Relaxed crystal structures

Hg16Cd15AuO16Se16 (P1), relaxed in r2SCAN:
{"group": "P1", "cell": {"a": 12.337, "b": 12.238, "c": 12.128, "alpha": 116.18, "beta": 99.05, "gamma": 113.78}, "sites": [["Hg", "1a", 0.0844, 0.514, 0.5706], ["Hg", "1a", 0.906, 0.2189, 0.1723], ["Hg", "1a", 0.2941, 0.9713, 0.8201], ["Hg", "1a", 0.686, 0.7515, 0.9247], ["Hg", "1a", 0.5726, 0.4933, 0.0613], ["Hg", "1a", 0.4039, 0.2221, 0.6738], ["Hg", "1a", 0.7892, 0.9652, 0.3149], ["Hg", "1a", 0.1755, 0.7474, 0.4214], ["Hg", "1a", 0.5539, -0.0059, 0.5581], ["Hg", "1a", 0.4025, 0.6982, 0.1735], ["Hg", "1a", 0.7959, 0.4733, 0.8162], ["Hg", "1a", 0.1722, 0.2346, 0.9201], ["Hg", "1a", 0.0692, -0.0006, 0.0799], ["Hg", "1a", 0.9101, 0.7352, 0.6865], ["Hg", "1a", 0.2935, 0.4651, 0.3134], ["Hg", "1a", 0.7091, 0.2703, 0.4369], ["Au", "1a", 0.4012, 0.0031, 0.2238], ["Cd", "1a", 0.6363, 0.1157, 0.9019], ["Cd", "1a", 0.469, 0.8696, 0.9825], ["Cd", "1a", 0.5072, 0.2377, 0.1551], ["Cd", "1a", 0.829, -0.0078, 0.7202], ["Cd", "1a", 0.1334, 0.1227, 0.4111], ["Cd", "1a", 0.9608, 0.8675, 0.4776], ["Cd", "1a", 0.0106, 0.2492, 0.6547], ["Cd", "1a", 0.8334, 0.4876, 0.2241], ["Cd", "1a", 0.137, 0.6228, 0.9081], ["Cd", "1a", 0.9631, 0.3671, 0.9767], ["Cd", "1a", 0.0159, 0.7475, 0.1556], ["Cd", "1a", 0.3376, 0.4976, 0.7347], ["Cd", "1a", 0.6383, 0.6148, 0.403], ["Cd", "1a", 0.4599, 0.365, 0.4826], ["Cd", "1a", 0.5135, 0.7409, 0.6504], ["O", "1a", 0.3343, 0.7946, 0.0735], ["O", "1a", 0.6401, 0.967, 0.7177], ["O", "1a", 0.4941, 0.7199, 0.821], ["O", "1a", 0.4846, 0.0545, 0.9758], ["O", "1a", 0.8289, 0.8052, 0.5715], ["O", "1a", 0.1346, 0.9711, 0.2345], ["O", "1a", -0.0115, 0.7149, 0.3195], ["O", "1a", 0.9783, 0.0564, 0.4796], ["O", "1a", 0.8286, 0.3029, 0.0671], ["O", "1a", 0.1477, 0.4748, 0.729], ["O", "1a", -0.0079, 0.2156, 0.8195], ["O", "1a", 0.9823, 0.5561, 0.9767], ["O", "1a", 0.3273, 0.309, 0.5758], ["O", "1a", 0.6436, 0.4612, 0.2234], ["O", "1a", 0.5034, 0.2247, 0.3355], ["O", "1a", 0.4834, 0.5512, 0.4734], ["Se", "1a", 0.1083, 0.8139, 0.8742], ["Se", "1a", 0.8749, -0.0105, 0.9483], ["Se", "1a", 0.2952, 0.7507, 0.6164], ["Se", "1a", 0.696, 0.064, 0.2047], ["Se", "1a", 0.6077, 0.8104, 0.3759], ["Se", "1a", 0.3643, -0.0085, 0.4297], ["Se", "1a", 0.7822, 0.7346, 0.1174], ["Se", "1a", 0.1918, 0.053, 0.6953], ["Se", "1a", 0.6038, 0.3033, 0.8618], ["Se", "1a", 0.366, 0.4761, 0.9475], ["Se", "1a", 0.7832, 0.235, 0.6227], ["Se", "1a", 0.187, 0.5548, 0.2022], ["Se", "1a", 0.1057, 0.3138, 0.3724], ["Se", "1a", 0.8811, 0.5039, 0.4586], ["Se", "1a", 0.2837, 0.2341, 0.1165], ["Se", "1a", 0.6916, 0.5597, 0.7009]]}

Hg16Cd15MoO16Se16 (P1), relaxed in r2SCAN:
{"group": "P1", "cell": {"a": 12.295, "b": 12.272, "c": 12.283, "alpha": 116.84, "beta": 98.44, "gamma": 113.65}, "sites": [["Hg", "1a", 0.0844, 0.514, 0.5706], ["Hg", "1a", 0.9002, 0.2264, 0.1687], ["Hg", "1a", 0.296, 0.9762, 0.8135], ["Hg", "1a", 0.6729, 0.7493, 0.9184], ["Hg", "1a", 0.5777, 0.5044, 0.0688], ["Hg", "1a", 0.3992, 0.2276, 0.6727], ["Hg", "1a", 0.7915, 0.9727, 0.3139], ["Hg", "1a", 0.1679, 0.7526, 0.4236], ["Hg", "1a", 0.5735, 0.0026, 0.5606], ["Hg", "1a", 0.3859, 0.6976, 0.1728], ["Hg", "1a", 0.7903, 0.4712, 0.8182], ["Hg", "1a", 0.1855, 0.2614, 0.9166], ["Hg", "1a", 0.0836, 0.0189, 0.0426], ["Hg", "1a", 0.8998, 0.7277, 0.6762], ["Hg", "1a", 0.2915, 0.4784, 0.3266], ["Hg", "1a", 0.7094, 0.2649, 0.4229], ["Mo", "1a", 0.3289, -0.0007, 0.2407], ["Cd", "1a", 0.6342, 0.1215, 0.9025], ["Cd", "1a", 0.4582, 0.8742, 0.9832], ["Cd", "1a", 0.5065, 0.2435, 0.1512], ["Cd", "1a", 0.8345, 0.0005, 0.7312], ["Cd", "1a", 0.1346, 0.1253, 0.4025], ["Cd", "1a", 0.9587, 0.8768, 0.4808], ["Cd", "1a", 0.0087, 0.2494, 0.6527], ["Cd", "1a", 0.8314, 0.4964, 0.2264], ["Cd", "1a", 0.1369, 0.6259, 0.9076], ["Cd", "1a", 0.9587, 0.3715, 0.9749], ["Cd", "1a", 0.0033, 0.745, 0.1515], ["Cd", "1a", 0.3322, 0.497, 0.7236], ["Cd", "1a", 0.637, 0.6269, 0.4065], ["Cd", "1a", 0.468, 0.377, 0.4843], ["Cd", "1a", 0.5143, 0.7497, 0.657], ["O", "1a", 0.3287, 0.8438, 0.1023], ["O", "1a", 0.6421, 0.973, 0.7223], ["O", "1a", 0.4846, 0.7244, 0.8216], ["O", "1a", 0.48, 0.058, 0.975], ["O", "1a", 0.8275, 0.8124, 0.5728], ["O", "1a", 0.1632, 0.9734, 0.228], ["O", "1a", -0.0149, 0.7241, 0.3188], ["O", "1a", 0.982, 0.0619, 0.4729], ["O", "1a", 0.8248, 0.3107, 0.0671], ["O", "1a", 0.1456, 0.4775, 0.7294], ["O", "1a", -0.0091, 0.2236, 0.8189], ["O", "1a", 0.9845, 0.5635, 0.977], ["O", "1a", 0.3261, 0.3091, 0.5659], ["O", "1a", 0.6413, 0.4685, 0.2277], ["O", "1a", 0.4598, 0.189, 0.3063], ["O", "1a", 0.4824, 0.5587, 0.4762], ["Se", "1a", 0.1053, 0.8105, 0.8627], ["Se", "1a", 0.8639, -0.01, 0.9488], ["Se", "1a", 0.2891, 0.7489, 0.6092], ["Se", "1a", 0.687, 0.0592, 0.1973], ["Se", "1a", 0.6034, 0.8114, 0.3635], ["Se", "1a", 0.3668, -0.008, 0.4406], ["Se", "1a", 0.7841, 0.7447, 0.1117], ["Se", "1a", 0.1888, 0.0598, 0.6982], ["Se", "1a", 0.5969, 0.3067, 0.8612], ["Se", "1a", 0.3796, 0.5014, 0.9508], ["Se", "1a", 0.7833, 0.244, 0.618], ["Se", "1a", 0.1793, 0.5548, 0.2031], ["Se", "1a", 0.0958, 0.3066, 0.3614], ["Se", "1a", 0.8805, 0.504, 0.4541], ["Se", "1a", 0.2923, 0.2591, 0.1169], ["Se", "1a", 0.6906, 0.56, 0.7008]]}
